Relaxed point defects in In3GaSb4 (P-43m)

Each is one defect in a periodic cell, named by the atoms that it adds and removes. Nearby atoms may have rearranged, and its site needn't be the most stable one. Unless it was free, the lattice is the bulk crystal's, which may come from another functional.

One interstitial P atom (Ga6In18PSb24, charge -3), loosely relaxed in r2SCAN+rVV10:
49
Lattice="6.4177 -6.4177 6.4177 6.4177 -6.4177 -6.4177 6.4177 12.8353 0" pbc="T T T"
Sb 7.702 -5.256 -5.289
Sb 11.062 4.74 -4.905
Sb 8.029 1.491 -4.63
P 9.916 -3.591 -3.56
In 9.698 -6.129 -3.295
In 6.775 -3.501 -3.305
In 12.46 -3.318 -3.238
In 9.892 -0.084 -3.226
In 12.834 3.344 -3.17
In 9.665 6.485 -3.2
In 6.38 3.261 -3.138
Sb 8 -7.749 -1.581
Sb 8.128 -1.636 -1.596
Sb 14.12 -1.599 -1.604
Sb 4.937 -4.793 -1.546
Sb 4.913 1.524 -1.451
Sb 11.306 1.642 -1.478
Sb 7.925 5.032 -1.544
Sb 11.592 -5.25 -1.205
Ga 18.819 -0.177 -0.193
Ga 6.458 6.857 -0.171
In 9.817 -3.377 -0.095
In 9.629 -9.499 -0.042
In 15.781 -3.284 -0.047
In 3.326 -3.019 -0.012
Ga 6.587 -0.058 -0.05
In 9.531 3.281 0.019
Ga 6.392 -6.335 0.054
Ga 12.786 0.026 0.069
In 3.354 3.112 0.307
Ga 12.956 -6.658 0.448
Sb 5.175 5.192 1.288
Sb 14.424 1.586 1.499
Sb 11.207 4.96 1.535
Sb 8 8.212 1.482
Sb 7.998 -4.813 1.585
Sb 11.208 -1.534 1.592
Sb 4.981 -1.429 1.606
Sb 7.898 1.591 1.602
Sb 11.313 -8.201 1.826
In 12.831 3.276 3.059
In 9.357 6.397 3.128
In 9.629 -6.405 3.265
In 6.446 -3.184 3.311
In 9.493 -0.039 3.297
Sb 11.18 1.737 4.701
Sb 11.06 7.96 4.716
Sb 14.286 4.865 4.839
Sb 8.049 -1.678 5.126

One interstitial P atom (Ga6In18PSb24, charge -1), loosely relaxed in r2SCAN+rVV10:
49
Lattice="6.4177 -6.4177 6.4177 6.4177 -6.4177 -6.4177 6.4177 12.8353 0" pbc="T T T"
Sb 11.313 4.95 -4.924
Sb 8.167 1.574 -4.781
Sb 8.655 -4.142 -3.934
In 12.696 -3.213 -3.199
In 12.776 3.224 -3.24
In 9.644 6.389 -3.174
In 9.68 -0.135 -3.144
In 6.251 -3.181 -3.037
In 9.7 -6.443 -2.81
Sb 5.023 1.521 -1.679
Sb 14.312 -1.567 -1.57
Sb 11.29 1.528 -1.538
Sb 14.267 4.834 -1.451
Sb 7.915 4.912 -1.536
Sb 7.865 -1.477 -1.429
Sb 11.199 7.952 -1.414
Sb 11.462 -4.905 -1.289
In 3.042 3.002 -0.375
In 16.084 -3.161 -0.052
In 9.572 3.202 -0.051
In 9.59 -3.208 -0.014
Ga 12.84 -0.01 0.01
In 16.021 3.191 -0.011
In 9.516 9.713 -0.005
Ga 6.395 0.095 0.123
Ga 6.344 6.4 0.082
Ga 12.799 6.443 0.108
Ga 13.009 -6.414 0.207
P 2.027 0.778 0.412
Sb 4.726 4.733 1.413
Sb 11.3 -7.999 1.536
Sb 11.263 -1.539 1.541
Sb 14.423 1.482 1.536
Sb 11.216 4.842 1.549
Sb 7.911 7.991 1.53
Sb 7.96 -4.839 1.609
Sb 4.695 -1.394 1.566
Sb 7.961 1.616 1.623
In 12.915 -3.169 3.124
In 6.296 -3.109 3.107
In 12.802 3.116 3.095
In 9.642 -6.457 3.211
In 9.628 0.012 3.227
In 9.529 6.403 3.174
Sb 14.287 4.804 4.724
Sb 11.19 8.013 4.749
Sb 7.873 -1.502 4.827
Sb 11.306 1.542 4.865
Ga 6.352 -6.339 6.225

One interstitial P atom (Ga6In18PSb24, charge +1), loosely relaxed in r2SCAN+rVV10:
49
Lattice="6.4177 -6.4177 6.4177 6.4177 -6.4177 -6.4177 6.4177 12.8353 0" pbc="T T T"
P 5.786 -5.744 -5.064
Sb 8.119 -4.852 -4.501
Sb 11.316 4.769 -4.503
In 12.885 -3.164 -3.187
In 9.66 0.009 -3.193
In 6.479 3.233 -3.204
In 9.788 -6.544 -2.992
In 6.511 -3.069 -3.026
In 13.038 3.12 -3.013
In 9.545 6.38 -3.006
Sb 4.878 1.564 -1.617
Sb 4.884 -4.821 -1.514
Sb 11.394 -4.824 -1.487
Sb 14.433 -1.489 -1.543
Sb 11.332 1.507 -1.51
Sb 8.068 -8.007 -1.361
Sb 8.029 -1.408 -1.413
Sb 7.9 4.833 -1.401
Ga 6.432 -6.371 0.005
Ga 12.962 -6.341 0.036
In 9.703 -3.161 0.009
In 16.167 -3.093 -0.032
Ga 12.881 -0.002 0.035
Ga 6.424 0.16 0.007
In 3.154 3.108 -0.033
In 9.675 3.179 0.014
Ga 6.279 6.395 0.009
In 9.83 -9.743 0.052
In 3.223 -3.189 0.069
Sb 11.463 -7.986 1.526
Sb 8.051 -4.862 1.504
Sb 4.89 -1.425 1.483
Sb 11.351 4.847 1.513
Sb 7.869 7.971 1.465
Sb 14.518 -4.778 1.558
Sb 11.352 -1.53 1.584
Sb 14.501 1.477 1.551
Sb 8 1.588 1.599
Sb 4.796 4.796 1.565
In 6.567 -3.031 3.003
In 9.53 6.356 2.997
In 9.729 -6.451 3.095
In 12.909 3.159 3.126
In 9.655 0 3.216
Sb 4.722 -4.64 4.352
Sb 8.073 -8.01 4.743
Sb 11.311 1.588 4.832
Sb 7.996 -1.532 4.89
Ga 6.333 -6.253 5.602

One interstitial P atom (Ga6In18PSb24, charge -2, atomic moments summing to 0.5 μB), loosely relaxed in r2SCAN+rVV10:
49
Lattice="6.4177 -6.4177 6.4177 6.4177 -6.4177 -6.4177 6.4177 12.8353 0" pbc="T T T"
Sb 7.746 -5.202 -5.109
Sb 11.128 4.833 -4.931
Sb 8.024 1.481 -4.691
P 10.077 -3.636 -3.54
In 9.8 -6.174 -3.188
In 6.617 -3.445 -3.237
In 12.602 -3.356 -3.217
In 9.865 -0.049 -3.222
In 6.395 3.236 -3.171
In 12.82 3.351 -3.199
In 9.643 6.478 -3.207
Sb 7.992 -7.771 -1.585
Sb 8.141 -1.667 -1.622
Sb 14.165 -1.571 -1.589
Sb 7.922 4.992 -1.562
Sb 4.856 -4.8 -1.504
Sb 4.918 1.509 -1.489
Sb 11.293 1.665 -1.494
Sb 11.604 -5.144 -1.143
Ga 18.902 -0.042 -0.203
Ga 6.378 6.776 -0.24
Ga 6.557 -0.105 -0.097
In 9.585 -9.525 -0.04
Ga 6.38 -6.342 0.026
In 9.779 -3.338 -0.009
In 15.833 -3.231 -0.023
In 3.233 -3.054 0.036
Ga 12.775 0.045 0.043
In 9.53 3.277 0.029
In 3.372 3.06 0.296
Ga 12.993 -6.71 0.385
Sb 5.169 5.137 1.356
Sb 14.394 1.584 1.513
Sb 11.21 4.962 1.529
Sb 7.906 8.129 1.474
Sb 7.971 -4.834 1.582
Sb 11.232 -1.515 1.601
Sb 4.954 -1.449 1.582
Sb 7.905 1.529 1.551
Sb 11.282 -8.163 1.763
In 12.831 3.303 3.077
In 9.383 6.41 3.123
In 9.62 -6.405 3.248
In 6.438 -3.174 3.274
In 9.505 -0.035 3.284
Sb 11.154 1.759 4.686
Sb 11.061 8.006 4.703
Sb 14.29 4.896 4.851
Sb 8.074 -1.707 5.087

One interstitial P atom (Ga6In18PSb24, atomic moments summing to 0.5 μB), loosely relaxed in r2SCAN+rVV10:
49
Lattice="6.4177 -6.4177 6.4177 6.4177 -6.4177 -6.4177 6.4177 12.8353 0" pbc="T T T"
Sb 11.296 4.947 -4.918
Sb 8.113 1.575 -4.792
Sb 8.581 -4.173 -3.93
In 12.758 -3.214 -3.183
In 12.774 3.236 -3.245
In 9.621 6.404 -3.191
In 9.656 -0.068 -3.133
In 6.201 -3.099 -3.026
In 9.832 -6.521 -2.919
Sb 14.33 -1.553 -1.554
Sb 4.959 1.511 -1.636
Sb 7.916 4.885 -1.553
Sb 11.294 1.553 -1.533
Sb 14.288 4.89 -1.526
Sb 7.879 -1.459 -1.433
Sb 11.205 7.949 -1.446
Sb 11.441 -4.887 -1.33
In 3.182 3.122 -0.2
In 9.588 -3.202 -0.011
In 16.07 -3.165 -0.037
Ga 12.831 -0.001 0.008
In 9.58 3.209 -0.036
In 15.99 3.215 -0.041
Ga 6.374 6.422 0.021
In 9.498 9.671 -0.018
Ga 6.394 -6.384 0.077
Ga 6.409 0.102 0.116
Ga 12.978 -6.413 0.177
P 2.008 0.769 0.479
Sb 11.267 -7.979 1.513
Sb 4.794 -1.506 1.517
Sb 11.257 -1.538 1.537
Sb 14.403 1.508 1.523
Sb 4.81 4.819 1.498
Sb 11.233 4.858 1.533
Sb 7.901 7.978 1.543
Sb 7.975 -4.858 1.589
Sb 7.972 1.602 1.624
In 6.346 -3.177 3.142
In 12.861 -3.188 3.142
In 12.769 3.109 3.099
In 9.613 -6.472 3.219
In 9.599 -0.033 3.241
In 9.543 6.395 3.168
Sb 14.268 4.782 4.729
Sb 11.18 8.007 4.761
Sb 7.882 -1.559 4.877
Sb 11.266 1.53 4.859
Ga 12.745 6.46 6.218
